Relaxed structures from a DFT study of an adlayer of Me-amd on Ru(10-11)

They can include metastable forms and reference structures, such as a clean host or a free molecule. Learned potentials proposed many of the starting structures, and made any amorphous part.

A slab (C4H9N2Ru56), relaxed in rev-vdW-DF2 with the first 28 atoms held:
71
Lattice="9.7555 0 0 -4.8777 9.4871 0 0 0 25" pbc="T T F"
Ru 3.493 0 6
Ru 8.371 1.355 6
Ru 3.493 2.711 6
Ru -1.385 4.066 6
Ru 3.493 5.421 6
Ru -1.385 6.777 6
Ru 3.493 8.132 6
Ru 0.866 0 6.343
Ru 5.743 1.355 6.343
Ru 0.866 2.711 6.343
Ru 5.744 4.066 6.343
Ru 0.866 5.421 6.343
Ru 5.744 6.777 6.343
Ru 0.866 8.132 6.343
Ru 7.241 0 8.058
Ru 2.363 1.355 8.058
Ru 7.241 2.711 8.058
Ru 2.363 4.066 8.058
Ru -2.515 5.421 8.058
Ru 2.363 6.777 8.058
Ru -2.515 8.132 8.058
Ru 4.614 0 8.401
Ru -0.264 1.355 8.401
Ru 4.614 2.711 8.401
Ru -0.264 4.066 8.401
Ru 4.614 5.421 8.401
Ru -0.264 6.777 8.401
Ru 4.614 8.132 8.401
Ru 1.218 2.728 10.108
Ru 1.228 5.419 10.117
Ru 1.221 0.014 10.15
Ru 6.098 1.37 10.156
Ru 6.097 4.072 10.165
Ru 6.103 6.775 10.155
Ru 1.22 8.131 10.15
Ru 8.341 0.008 10.478
Ru 3.473 1.368 10.492
Ru 8.345 2.714 10.479
Ru 3.462 4.071 10.494
Ru -1.405 5.427 10.481
Ru 3.48 6.78 10.494
Ru -1.414 8.136 10.477
Ru 0.153 1.372 12.139
Ru 0.143 4.07 12.133
Ru 0.164 6.767 12.139
Ru 5.021 8.155 12.126
Ru 0.143 9.476 12.129
Ru 5.003 2.73 12.195
Ru 5.023 5.423 12.19
Ru 7.248 1.36 12.429
Ru 7.268 4.066 12.442
Ru -2.499 6.788 12.427
Ru 2.34 8.163 12.417
Ru -2.535 9.471 12.416
Ru 2.313 2.678 12.543
Ru 2.332 5.461 12.57
N 3.839 2.904 13.944
N 3.901 5.335 13.953
C 3.219 4.141 14.286
H 4.451 1.017 14.613
H 4.52 7.239 14.571
C 4.059 1.948 15.044
C 4.109 6.325 15.023
H 1.658 3.288 15.505
C 2.327 4.158 15.513
H 1.691 5.052 15.508
H 3.176 6.583 15.546
H 3.133 1.718 15.592
H 4.81 2.358 15.743
H 4.842 5.93 15.747
H 2.916 4.146 16.448

A slab (C4H9N2Ru56), relaxed in rev-vdW-DF2 with the first 28 atoms held:
71
Lattice="9.7555 0 0 -4.8777 9.4871 0 0 0 25" pbc="T T F"
Ru 3.493 0 6
Ru 8.371 1.355 6
Ru 3.493 2.711 6
Ru -1.385 4.066 6
Ru 3.493 5.421 6
Ru -1.385 6.777 6
Ru 3.493 8.132 6
Ru 0.866 0 6.343
Ru 5.743 1.355 6.343
Ru 0.866 2.711 6.343
Ru 5.744 4.066 6.343
Ru 0.866 5.421 6.343
Ru 5.744 6.777 6.343
Ru 0.866 8.132 6.343
Ru 7.241 0 8.058
Ru 2.363 1.355 8.058
Ru 7.241 2.711 8.058
Ru 2.363 4.066 8.058
Ru -2.515 5.421 8.058
Ru 2.363 6.777 8.058
Ru -2.515 8.132 8.058
Ru 4.614 0 8.401
Ru -0.264 1.355 8.401
Ru 4.614 2.711 8.401
Ru -0.264 4.066 8.401
Ru 4.614 5.421 8.401
Ru -0.264 6.777 8.401
Ru 4.614 8.132 8.401
Ru 1.225 5.439 10.11
Ru 1.228 8.13 10.112
Ru 6.097 1.356 10.152
Ru 1.222 2.726 10.151
Ru 6.093 4.088 10.164
Ru 6.102 6.783 10.156
Ru -3.662 9.483 10.16
Ru 3.466 1.357 10.48
Ru 8.346 2.72 10.479
Ru 3.47 4.079 10.496
Ru -1.409 5.426 10.472
Ru 3.473 6.78 10.501
Ru -1.407 8.141 10.474
Ru 3.474 9.484 10.498
Ru 0.134 1.376 12.131
Ru 5.015 2.699 12.13
Ru 0.151 4.087 12.139
Ru 0.167 6.782 12.136
Ru 0.159 9.477 12.141
Ru 5.015 5.415 12.234
Ru 5.014 8.152 12.216
Ru 2.373 0.019 12.424
Ru 7.212 1.385 12.42
Ru 2.334 2.693 12.417
Ru 7.252 4.058 12.427
Ru -2.455 6.783 12.425
Ru 2.307 5.418 12.528
Ru 2.321 8.147 12.531
N 3.827 5.545 13.975
N 3.86 7.969 13.965
C 4.509 6.745 14.236
H 3.37 3.612 14.642
H 8.294 0.409 14.65
C 3.874 4.511 15.027
C 3.899 8.986 15.034
H -3.54 7.615 15.232
H 4.903 4.229 15.295
H 6.192 5.847 15.253
C 5.561 6.74 15.326
H 4.926 9.25 15.327
H 3.335 4.869 15.921
H 3.337 8.625 15.913
H 5.093 6.758 16.327

A slab (C4H9N2Ru56), relaxed in rev-vdW-DF2 with the first 28 atoms held:
71
Lattice="9.7555 0 0 -4.8777 9.4871 0 0 0 25" pbc="T T F"
Ru 3.493 0 6
Ru 8.371 1.355 6
Ru 3.493 2.711 6
Ru -1.385 4.066 6
Ru 3.493 5.421 6
Ru -1.385 6.777 6
Ru 3.493 8.132 6
Ru 0.866 0 6.343
Ru 5.743 1.355 6.343
Ru 0.866 2.711 6.343
Ru 5.744 4.066 6.343
Ru 0.866 5.421 6.343
Ru 5.744 6.777 6.343
Ru 0.866 8.132 6.343
Ru 7.241 0 8.058
Ru 2.363 1.355 8.058
Ru 7.241 2.711 8.058
Ru 2.363 4.066 8.058
Ru -2.515 5.421 8.058
Ru 2.363 6.777 8.058
Ru -2.515 8.132 8.058
Ru 4.614 0 8.401
Ru -0.264 1.355 8.401
Ru 4.614 2.711 8.401
Ru -0.264 4.066 8.401
Ru 4.614 5.421 8.401
Ru -0.264 6.777 8.401
Ru 4.614 8.132 8.401
Ru 1.225 2.728 10.11
Ru 1.228 5.419 10.112
Ru 1.222 0.015 10.151
Ru 6.093 1.376 10.163
Ru 6.102 4.072 10.156
Ru 6.093 6.772 10.16
Ru 1.219 8.132 10.151
Ru 8.346 0.009 10.479
Ru 3.471 1.368 10.495
Ru 8.347 2.715 10.472
Ru 3.473 4.07 10.501
Ru -1.408 5.43 10.473
Ru 3.473 6.774 10.499
Ru -1.412 8.133 10.479
Ru 0.153 1.376 12.139
Ru 0.167 4.071 12.135
Ru 0.158 6.767 12.141
Ru 5.012 8.153 12.132
Ru 0.136 9.475 12.129
Ru 5.015 2.702 12.229
Ru 5.015 5.439 12.221
Ru 7.253 1.347 12.427
Ru 7.301 4.07 12.425
Ru -2.505 6.796 12.424
Ru 2.333 8.162 12.419
Ru -2.544 9.471 12.417
Ru 2.309 2.71 12.529
Ru 2.318 5.438 12.529
N 3.834 2.845 13.971
N 3.851 5.269 13.968
C 4.508 4.052 14.236
H 3.4 0.906 14.635
H 3.404 7.198 14.649
C 3.878 1.815 15.028
C 3.891 6.291 15.033
H 6.203 3.166 15.242
H 6.203 4.935 15.243
H 4.906 1.553 15.321
C 5.561 4.05 15.325
H 4.919 6.56 15.321
H 3.314 2.165 15.91
H 3.335 5.93 15.915
H 5.092 4.051 16.327

A slab (C4H9N2Ru56), relaxed in rev-vdW-DF2 with the first 28 atoms held:
71
Lattice="9.7555 0 0 -4.8777 9.4871 0 0 0 25" pbc="T T F"
Ru 3.493 0 6
Ru 8.371 1.355 6
Ru 3.493 2.711 6
Ru -1.385 4.066 6
Ru 3.493 5.421 6
Ru -1.385 6.777 6
Ru 3.493 8.132 6
Ru 0.866 0 6.343
Ru 5.743 1.355 6.343
Ru 0.866 2.711 6.343
Ru 5.744 4.066 6.343
Ru 0.866 5.421 6.343
Ru 5.744 6.777 6.343
Ru 0.866 8.132 6.343
Ru 7.241 0 8.058
Ru 2.363 1.355 8.058
Ru 7.241 2.711 8.058
Ru 2.363 4.066 8.058
Ru -2.515 5.421 8.058
Ru 2.363 6.777 8.058
Ru -2.515 8.132 8.058
Ru 4.614 0 8.401
Ru -0.264 1.355 8.401
Ru 4.614 2.711 8.401
Ru -0.264 4.066 8.401
Ru 4.614 5.421 8.401
Ru -0.264 6.777 8.401
Ru 4.614 8.132 8.401
Ru 1.223 2.728 10.108
Ru 1.229 5.418 10.115
Ru 1.222 0.015 10.15
Ru 6.091 1.379 10.164
Ru 6.103 4.072 10.155
Ru 6.096 6.775 10.157
Ru 1.219 8.132 10.153
Ru 8.347 0.008 10.479
Ru 3.468 1.368 10.497
Ru 8.345 2.715 10.471
Ru 3.474 4.065 10.502
Ru -1.406 5.431 10.475
Ru 3.475 6.773 10.496
Ru -1.411 8.133 10.48
Ru 0.146 1.373 12.138
Ru 0.168 4.072 12.135
Ru 0.165 6.764 12.143
Ru 5.01 8.151 12.131
Ru 0.139 9.474 12.129
Ru 5.011 5.443 12.2
Ru 5.014 2.707 12.253
Ru 7.251 1.346 12.427
Ru 7.301 4.076 12.426
Ru -2.504 6.794 12.423
Ru 2.337 8.159 12.421
Ru -2.546 9.467 12.416
Ru 2.297 2.701 12.524
Ru 2.332 5.429 12.536
N 3.799 2.785 13.982
N 3.89 5.209 13.956
C 4.515 3.965 14.228
H 3.319 0.852 14.635
H 3.455 7.128 14.671
C 3.84 1.74 15.023
C 3.924 6.207 15.044
H 6.242 4.805 15.215
H 4.866 1.44 15.28
H 6.176 3.038 15.258
C 5.567 3.947 15.32
H 4.951 6.456 15.353
H 3.313 2.098 15.924
H 3.35 5.836 15.91
H 5.101 3.989 16.321

A slab (C4H9N2Ru56), relaxed in rev-vdW-DF2 with the first 28 atoms held:
71
Lattice="9.7555 0 0 -4.8777 9.4871 0 0 0 25" pbc="T T F"
Ru 3.493 0 6
Ru 8.371 1.355 6
Ru 3.493 2.711 6
Ru -1.385 4.066 6
Ru 3.493 5.421 6
Ru -1.385 6.777 6
Ru 3.493 8.132 6
Ru 0.866 0 6.343
Ru 5.743 1.355 6.343
Ru 0.866 2.711 6.343
Ru 5.744 4.066 6.343
Ru 0.866 5.421 6.343
Ru 5.744 6.777 6.343
Ru 0.866 8.132 6.343
Ru 7.241 0 8.058
Ru 2.363 1.355 8.058
Ru 7.241 2.711 8.058
Ru 2.363 4.066 8.058
Ru -2.515 5.421 8.058
Ru 2.363 6.777 8.058
Ru -2.515 8.132 8.058
Ru 4.614 0 8.401
Ru -0.264 1.355 8.401
Ru 4.614 2.711 8.401
Ru -0.264 4.066 8.401
Ru 4.614 5.421 8.401
Ru -0.264 6.777 8.401
Ru 4.614 8.132 8.401
Ru 1.227 0.007 10.136
Ru 1.221 2.716 10.149
Ru 6.097 6.787 10.149
Ru 6.106 1.363 10.159
Ru 6.097 4.07 10.156
Ru 1.219 5.433 10.155
Ru 1.228 8.141 10.161
Ru 8.342 0.005 10.481
Ru 3.503 1.35 10.494
Ru 8.35 2.716 10.488
Ru 3.473 4.078 10.482
Ru -1.408 5.422 10.482
Ru 3.472 6.783 10.489
Ru -1.374 8.148 10.493
Ru 0.137 1.38 12.13
Ru 5.012 2.732 12.146
Ru 0.13 4.071 12.147
Ru 5.006 5.429 12.148
Ru 0.133 6.766 12.146
Ru 5.021 8.121 12.131
Ru 4.97 0.007 12.22
Ru 2.318 0.006 12.399
Ru 2.343 2.732 12.417
Ru 7.22 4.074 12.428
Ru 2.341 5.423 12.428
Ru -2.534 6.771 12.418
Ru 7.26 1.368 12.482
Ru 2.392 8.12 12.48
N 7.311 0.006 14.203
N 4.993 0.011 14.293
H 9.397 0.216 14.334
H 2.964 0.518 14.457
C 1.261 9.361 14.926
C 8.547 0.033 15.011
C -1.136 9.453 15.034
H -1.482 8.416 15.186
H 3.857 8.557 15.514
H 8.519 0.848 15.754
H 3.807 0.491 16.001
C 1.329 9.049 16.395
H 2.103 8.295 16.587
H 0.378 8.661 16.771
H 6.473 0.46 16.978

A slab (C8H18N4Ru56), relaxed in rev-vdW-DF2 with the first 28 atoms held:
86
Lattice="9.7555 0 0 -4.8777 9.4871 0 0 0 25" pbc="T T F"
Ru 3.493 0 6
Ru 8.371 1.355 6
Ru 3.493 2.711 6
Ru -1.385 4.066 6
Ru 3.493 5.421 6
Ru -1.385 6.777 6
Ru 3.493 8.132 6
Ru 0.866 0 6.343
Ru 5.743 1.355 6.343
Ru 0.866 2.711 6.343
Ru 5.744 4.066 6.343
Ru 0.866 5.421 6.343
Ru 5.744 6.777 6.343
Ru 0.866 8.132 6.343
Ru 7.241 0 8.058
Ru 2.363 1.355 8.058
Ru 7.241 2.711 8.058
Ru 2.363 4.066 8.058
Ru -2.515 5.421 8.058
Ru 2.363 6.777 8.058
Ru -2.515 8.132 8.058
Ru 4.614 0 8.401
Ru -0.264 1.355 8.401
Ru 4.614 2.711 8.401
Ru -0.264 4.066 8.401
Ru 4.614 5.421 8.401
Ru -0.264 6.777 8.401
Ru 4.614 8.132 8.401
Ru 6.101 1.349 10.111
Ru 1.215 2.696 10.141
Ru 6.096 4.072 10.144
Ru 1.217 5.449 10.142
Ru 6.099 6.796 10.111
Ru 1.229 -0.001 10.151
Ru 1.229 8.144 10.15
Ru 3.476 1.368 10.474
Ru 8.349 2.699 10.487
Ru 3.446 4.067 10.466
Ru -1.405 5.44 10.483
Ru 3.474 6.773 10.468
Ru -1.408 8.138 10.5
Ru 3.469 9.486 10.5
Ru 5.04 2.73 12.113
Ru 0.143 4.07 12.122
Ru 5.04 5.411 12.108
Ru 5.043 0.032 12.16
Ru 0.157 1.314 12.21
Ru 0.156 6.824 12.207
Ru 5.045 8.108 12.158
Ru 2.346 2.732 12.399
Ru 7.224 4.072 12.402
Ru 2.35 5.406 12.401
Ru 7.246 1.444 12.521
Ru -2.509 6.699 12.523
Ru 2.408 0.003 12.586
Ru 2.408 8.138 12.582
N 8.712 1.043 13.946
N -1.039 7.089 13.948
N 3.971 0.041 13.981
N 3.972 8.091 13.978
C -1.624 8.357 14.298
C 3.252 9.26 14.295
H 4.649 1.928 14.594
H 4.657 6.207 14.59
H -0.302 2.86 14.662
H -0.292 5.274 14.662
C 4.037 1.105 14.996
C 4.039 7.025 14.991
C -0.763 1.951 15.072
C -0.756 6.18 15.073
H 3.042 1.509 15.245
H 3.045 6.616 15.237
C -2.48 8.372 15.547
H 1.731 8.368 15.543
H -3.144 9.247 15.549
C 2.395 9.243 15.544
H 6.643 0.651 15.57
H 8.081 2.238 15.622
H -1.668 5.89 15.622
H -3.11 7.476 15.572
H -0.051 1.478 15.774
H -0.046 6.656 15.776
H 4.505 0.722 15.92
H 4.502 7.41 15.917
H -1.869 8.394 16.468
H 3.005 9.218 16.466

A slab (C8H18N4Ru56), relaxed in rev-vdW-DF2 with the first 28 atoms held:
86
Lattice="9.7555 0 0 -4.8777 9.4871 0 0 0 25" pbc="T T F"
Ru 3.493 0 6
Ru 8.371 1.355 6
Ru 3.493 2.711 6
Ru -1.385 4.066 6
Ru 3.493 5.421 6
Ru -1.385 6.777 6
Ru 3.493 8.132 6
Ru 0.866 0 6.343
Ru 5.743 1.355 6.343
Ru 0.866 2.711 6.343
Ru 5.744 4.066 6.343
Ru 0.866 5.421 6.343
Ru 5.744 6.777 6.343
Ru 0.866 8.132 6.343
Ru 7.241 0 8.058
Ru 2.363 1.355 8.058
Ru 7.241 2.711 8.058
Ru 2.363 4.066 8.058
Ru -2.515 5.421 8.058
Ru 2.363 6.777 8.058
Ru -2.515 8.132 8.058
Ru 4.614 0 8.401
Ru -0.264 1.355 8.401
Ru 4.614 2.711 8.401
Ru -0.264 4.066 8.401
Ru 4.614 5.421 8.401
Ru -0.264 6.777 8.401
Ru 4.614 8.132 8.401
Ru 1.223 0.019 10.15
Ru 1.234 2.728 10.119
Ru 1.219 5.414 10.106
Ru 1.222 8.136 10.143
Ru 6.112 1.368 10.155
Ru 6.105 4.073 10.167
Ru 6.097 6.772 10.152
Ru 8.345 0.018 10.488
Ru 3.494 1.358 10.476
Ru 8.339 2.714 10.509
Ru 3.482 4.071 10.487
Ru -1.418 5.421 10.485
Ru 3.479 6.774 10.494
Ru -1.415 8.129 10.472
Ru 0.2 1.387 12.135
Ru 0.184 4.077 12.125
Ru 0.159 6.77 12.132
Ru 5.016 8.158 12.133
Ru 0.152 9.467 12.115
Ru 5.015 2.712 12.154
Ru 5.006 5.407 12.192
Ru -2.507 6.801 12.414
Ru 2.345 8.144 12.409
Ru -2.526 9.465 12.413
Ru 7.304 1.348 12.516
Ru 7.308 4.075 12.519
Ru 2.328 5.483 12.536
Ru 2.375 2.694 12.59
N 3.835 5.187 13.946
N 3.955 2.753 13.965
C 3.239 3.929 14.284
N 7.552 3.883 14.548
H 4.567 0.84 14.559
N 7.517 1.558 14.55
H 4.5 7.04 14.647
H -2.543 5.94 14.741
H 2.201 9.009 14.757
C 4.156 1.751 15.02
C 4.056 6.123 15.06
C 7.693 2.719 15.197
C 7.587 0.321 15.327
C -2.072 5.122 15.313
H 8.632 0 15.488
H 3.218 1.487 15.534
H 1.72 3.007 15.513
C 2.349 3.907 15.516
H 1.677 4.775 15.5
H -1.014 5.401 15.465
H 3.12 6.39 15.579
H 4.884 2.137 15.758
H 4.76 5.682 15.789
H 7.073 0.405 16.301
H -2.582 5.069 16.291
H 2.936 3.926 16.454
C 8.114 2.712 16.651
H 8.716 1.824 16.877
H -1.037 3.595 16.887
H 7.247 2.708 17.334

A slab (C8H18N4Ru56), relaxed in rev-vdW-DF2 with the first 28 atoms held:
86
Lattice="9.7555 0 0 -4.8777 9.4871 0 0 0 25" pbc="T T F"
Ru 3.493 0 6
Ru 8.371 1.355 6
Ru 3.493 2.711 6
Ru -1.385 4.066 6
Ru 3.493 5.421 6
Ru -1.385 6.777 6
Ru 3.493 8.132 6
Ru 0.866 0 6.343
Ru 5.743 1.355 6.343
Ru 0.866 2.711 6.343
Ru 5.744 4.066 6.343
Ru 0.866 5.421 6.343
Ru 5.744 6.777 6.343
Ru 0.866 8.132 6.343
Ru 7.241 0 8.058
Ru 2.363 1.355 8.058
Ru 7.241 2.711 8.058
Ru 2.363 4.066 8.058
Ru -2.515 5.421 8.058
Ru 2.363 6.777 8.058
Ru -2.515 8.132 8.058
Ru 4.614 0 8.401
Ru -0.264 1.355 8.401
Ru 4.614 2.711 8.401
Ru -0.264 4.066 8.401
Ru 4.614 5.421 8.401
Ru -0.264 6.777 8.401
Ru 4.614 8.132 8.401
Ru 6.099 1.37 10.109
Ru 1.229 2.719 10.132
Ru 6.109 4.069 10.136
Ru 1.223 5.422 10.108
Ru 1.222 8.138 10.141
Ru 1.213 0.031 10.161
Ru 6.086 6.759 10.162
Ru 8.342 0.015 10.49
Ru 3.464 1.37 10.471
Ru 8.35 2.698 10.497
Ru 3.468 4.086 10.498
Ru -1.41 5.416 10.476
Ru 3.466 6.769 10.494
Ru -1.416 8.134 10.465
Ru 5.046 2.694 12.138
Ru 0.169 4.088 12.136
Ru 0.15 6.785 12.117
Ru 5.023 8.135 12.121
Ru 0.149 9.484 12.113
Ru 0.172 1.375 12.301
Ru 5.058 5.408 12.297
Ru -2.51 6.816 12.42
Ru 2.321 8.138 12.4
Ru -2.51 9.46 12.419
Ru 7.212 1.333 12.499
Ru 2.452 2.704 12.524
Ru 7.336 4.081 12.525
Ru 2.34 5.453 12.495
N 4.034 2.954 13.948
N -0.834 3.812 13.946
N 8.631 1.409 14.021
N 3.764 5.357 14.018
C -0.305 2.516 14.237
C 4.569 4.243 14.242
H 3.718 1.012 14.658
H -1.153 5.749 14.665
H 2.969 7.114 14.796
H 2.942 9.15 14.813
C 4.177 1.944 15.014
C -0.697 4.814 15.019
C 8.61 0.379 15.069
C 3.744 6.388 15.066
H 4.689 9.326 15.147
H 5.234 1.727 15.241
H 1.474 3.216 15.224
H 6.343 3.534 15.235
H 4.707 6.915 15.159
H 0.358 5.028 15.255
H 1.213 1.466 15.356
C 0.709 2.439 15.358
C 5.582 4.315 15.365
H 6.091 5.285 15.362
H 3.664 2.276 15.936
H -1.218 4.477 15.935
H 8.361 0.84 16.043
H 3.473 5.931 16.036
H 0.231 2.587 16.345
H 5.101 4.173 16.351

A slab (C8H18N4Ru56), relaxed in rev-vdW-DF2 with the first 28 atoms held:
86
Lattice="9.7555 0 0 -4.8777 9.4871 0 0 0 25" pbc="T T F"
Ru 3.493 0 6
Ru 8.371 1.355 6
Ru 3.493 2.711 6
Ru -1.385 4.066 6
Ru 3.493 5.421 6
Ru -1.385 6.777 6
Ru 3.493 8.132 6
Ru 0.866 0 6.343
Ru 5.743 1.355 6.343
Ru 0.866 2.711 6.343
Ru 5.744 4.066 6.343
Ru 0.866 5.421 6.343
Ru 5.744 6.777 6.343
Ru 0.866 8.132 6.343
Ru 7.241 0 8.058
Ru 2.363 1.355 8.058
Ru 7.241 2.711 8.058
Ru 2.363 4.066 8.058
Ru -2.515 5.421 8.058
Ru 2.363 6.777 8.058
Ru -2.515 8.132 8.058
Ru 4.614 0 8.401
Ru -0.264 1.355 8.401
Ru 4.614 2.711 8.401
Ru -0.264 4.066 8.401
Ru 4.614 5.421 8.401
Ru -0.264 6.777 8.401
Ru 4.614 8.132 8.401
Ru 1.223 0.019 10.149
Ru 1.234 2.728 10.118
Ru 1.219 5.413 10.106
Ru 1.221 8.136 10.14
Ru 6.113 1.369 10.158
Ru 6.106 4.073 10.168
Ru 6.097 6.772 10.152
Ru 8.345 0.019 10.486
Ru 3.495 1.357 10.475
Ru 8.339 2.715 10.511
Ru 3.484 4.071 10.488
Ru -1.419 5.422 10.484
Ru 3.479 6.773 10.493
Ru -1.415 8.129 10.471
Ru 0.201 1.387 12.135
Ru 0.185 4.076 12.124
Ru 0.157 6.77 12.13
Ru 5.013 8.157 12.132
Ru 0.152 9.467 12.115
Ru 5.019 2.71 12.157
Ru 5.008 5.405 12.195
Ru -2.511 6.804 12.412
Ru 2.343 8.143 12.405
Ru -2.526 9.464 12.412
Ru 7.305 1.349 12.518
Ru 7.31 4.076 12.524
Ru 2.329 5.484 12.534
Ru 2.375 2.695 12.586
N 3.833 5.182 13.947
N 3.95 2.748 13.967
C 3.233 3.925 14.283
H 4.574 0.842 14.566
N 7.482 1.55 14.557
N 7.578 3.876 14.55
H -1.738 5.924 14.626
H 2.734 8.95 14.648
H 4.529 7.019 14.662
C 4.125 1.739 15.019
C 4.054 6.114 15.065
C 7.556 2.713 15.219
C 7.555 0.317 15.341
C -1.939 5.096 15.324
H 3.172 1.448 15.487
H 1.708 3.007 15.506
C 2.339 3.905 15.512
H 1.669 4.774 15.494
H 3.116 6.4 15.568
H 4.809 2.129 15.795
H 4.734 5.655 15.807
H 6.944 5.377 15.941
H 6.66 0.167 15.973
H 8.46 0.283 15.973
H -1.054 5.003 15.979
H 2.923 3.922 16.451
C 7.662 2.72 16.728
H -1.036 2.723 17.044
H 7.19 1.837 17.171
H 7.189 3.61 17.157

A slab (C12H27N6Ru56), relaxed in rev-vdW-DF2 with the first 28 atoms held:
101
Lattice="9.7555 0 0 -4.8777 9.4871 0 0 0 25" pbc="T T F"
Ru 3.493 0 6
Ru 8.371 1.355 6
Ru 3.493 2.711 6
Ru -1.385 4.066 6
Ru 3.493 5.421 6
Ru -1.385 6.777 6
Ru 3.493 8.132 6
Ru 0.866 0 6.343
Ru 5.743 1.355 6.343
Ru 0.866 2.711 6.343
Ru 5.744 4.066 6.343
Ru 0.866 5.421 6.343
Ru 5.744 6.777 6.343
Ru 0.866 8.132 6.343
Ru 7.241 0 8.058
Ru 2.363 1.355 8.058
Ru 7.241 2.711 8.058
Ru 2.363 4.066 8.058
Ru -2.515 5.421 8.058
Ru 2.363 6.777 8.058
Ru -2.515 8.132 8.058
Ru 4.614 0 8.401
Ru -0.264 1.355 8.401
Ru 4.614 2.711 8.401
Ru -0.264 4.066 8.401
Ru 4.614 5.421 8.401
Ru -0.264 6.777 8.401
Ru 4.614 8.132 8.401
Ru 6.095 1.365 10.15
Ru 1.223 2.722 10.098
Ru 6.101 4.073 10.149
Ru 1.237 5.425 10.116
Ru 1.231 0.005 10.16
Ru 6.102 6.78 10.15
Ru 1.23 8.136 10.16
Ru 8.333 0.012 10.491
Ru 3.475 1.36 10.503
Ru 8.337 2.711 10.469
Ru 3.469 4.073 10.486
Ru -1.412 5.433 10.474
Ru 3.483 6.79 10.508
Ru -1.423 8.131 10.492
Ru 0.176 1.382 12.108
Ru 0.17 4.063 12.11
Ru 0.193 6.748 12.113
Ru 4.997 8.15 12.125
Ru 0.122 9.485 12.127
Ru 5.01 2.735 12.172
Ru 5.032 5.422 12.171
Ru 7.269 4.069 12.405
Ru 7.311 1.39 12.498
Ru 2.34 2.69 12.527
Ru -2.436 6.768 12.497
Ru 2.352 8.179 12.52
Ru -2.519 9.462 12.516
Ru 2.372 5.435 12.579
N 3.864 2.916 13.933
N 3.952 5.349 13.96
C 3.253 4.161 14.278
N 1.829 8.535 14.533
N -3.009 9.134 14.538
H 4.501 1.045 14.608
N 7.487 1.228 14.551
H 0.887 1.49 14.606
H -1.163 2.985 14.632
H -1.199 5.159 14.626
H 0.812 6.711 14.594
N -2.264 6.94 14.551
H 4.543 7.253 14.584
C 4.196 2.011 15.038
C 4.229 6.3 15.037
C 7.005 0.173 15.208
C 0.986 7.58 15.249
C -2.72 8.005 15.211
C 1.048 0.617 15.259
C 7.972 2.376 15.306
C -1.801 5.782 15.303
H 0.055 0.198 15.504
H 1.746 3.288 15.549
C 2.409 4.161 15.542
H 0 8.016 15.49
H 5.036 2.434 15.618
H 1.771 5.049 15.58
H 3.349 1.838 15.719
H 7.139 3.007 15.666
H -2.645 5.169 15.67
H 5.048 5.904 15.664
H 3.355 6.49 15.676
H 1.518 0.965 16.198
H 8.594 2.089 16.173
H -1.166 6.054 16.166
H 1.445 7.223 16.19
H 3.032 4.138 16.456
C 6.748 0.225 16.698
C -2.953 7.965 16.706
H 5.686 0.027 16.91
H -4.007 8.188 16.936
H 6.997 1.198 17.13
H -2.718 6.989 17.139
H -2.347 8.728 17.223
H 2.45 8.939 17.23

A slab (C12H27N6Ru56), relaxed in rev-vdW-DF2 with the first 28 atoms held:
101
Lattice="9.7555 0 0 -4.8777 9.4871 0 0 0 25" pbc="T T F"
Ru 3.493 0 6
Ru 8.371 1.355 6
Ru 3.493 2.711 6
Ru -1.385 4.066 6
Ru 3.493 5.421 6
Ru -1.385 6.777 6
Ru 3.493 8.132 6
Ru 0.866 0 6.343
Ru 5.743 1.355 6.343
Ru 0.866 2.711 6.343
Ru 5.744 4.066 6.343
Ru 0.866 5.421 6.343
Ru 5.744 6.777 6.343
Ru 0.866 8.132 6.343
Ru 7.241 0 8.058
Ru 2.363 1.355 8.058
Ru 7.241 2.711 8.058
Ru 2.363 4.066 8.058
Ru -2.515 5.421 8.058
Ru 2.363 6.777 8.058
Ru -2.515 8.132 8.058
Ru 4.614 0 8.401
Ru -0.264 1.355 8.401
Ru 4.614 2.711 8.401
Ru -0.264 4.066 8.401
Ru 4.614 5.421 8.401
Ru -0.264 6.777 8.401
Ru 4.614 8.132 8.401
Ru 1.222 2.725 10.089
Ru 6.082 4.072 10.149
Ru 1.226 5.421 10.095
Ru 1.228 0.006 10.159
Ru 6.087 1.365 10.152
Ru 6.09 6.78 10.151
Ru 1.226 8.139 10.158
Ru 3.502 1.34 10.532
Ru 8.337 2.718 10.462
Ru 3.465 4.071 10.487
Ru -1.418 5.424 10.464
Ru 3.509 6.804 10.539
Ru -1.412 8.148 10.493
Ru 3.469 9.479 10.494
Ru 0.147 1.408 12.086
Ru 0.152 4.068 12.098
Ru 0.156 6.731 12.086
Ru 4.986 2.738 12.203
Ru 4.991 5.409 12.203
Ru 5.028 8.163 12.214
Ru 0.152 9.467 12.213
Ru 7.252 4.07 12.395
Ru 2.347 0.004 12.46
Ru 7.287 1.415 12.459
Ru 2.319 2.696 12.526
Ru 2.324 5.443 12.541
Ru -2.466 6.733 12.457
Ru 2.346 8.142 12.461
N 3.804 2.871 13.97
N 3.826 5.302 13.977
N 1.203 8.768 14.237
N -3.657 8.876 14.244
H 0.106 1.182 14.261
C 3.138 4.094 14.267
H 0.078 6.98 14.256
N 7.199 1.288 14.52
N -2.554 6.86 14.52
H 4.228 0.949 14.639
H 4.235 7.233 14.631
H -1.415 3.008 14.708
H -1.424 5.132 14.704
C 0.467 0.413 14.968
C 0.45 7.744 14.963
C 6.615 0.245 15.065
C 3.962 1.923 15.072
C 3.97 6.261 15.07
C -3.13 7.906 15.068
C -2.031 5.784 15.348
C 7.729 2.359 15.35
H 1.534 3.217 15.409
H 1.537 4.975 15.416
C 2.19 4.095 15.458
H -0.434 8.173 15.464
H 4.453 9.472 15.459
H 1.079 0.937 15.724
H 3.04 1.799 15.662
H 3.043 6.386 15.651
H 1.067 7.213 15.71
H 4.766 2.266 15.751
H 6.914 2.969 15.782
H 6.906 5.18 15.78
H 4.768 5.927 15.76
H 8.368 1.994 16.173
H -1.388 6.143 16.171
H 2.725 4.09 16.427
C 6.506 0.084 16.561
C -3.239 8.063 16.564
H 5.471 8.205 16.876
H 2.171 8.672 16.898
H -2.684 8.955 16.904
H 0.581 9.442 16.873
H 6.912 0.947 17.096
H -2.845 7.193 17.096
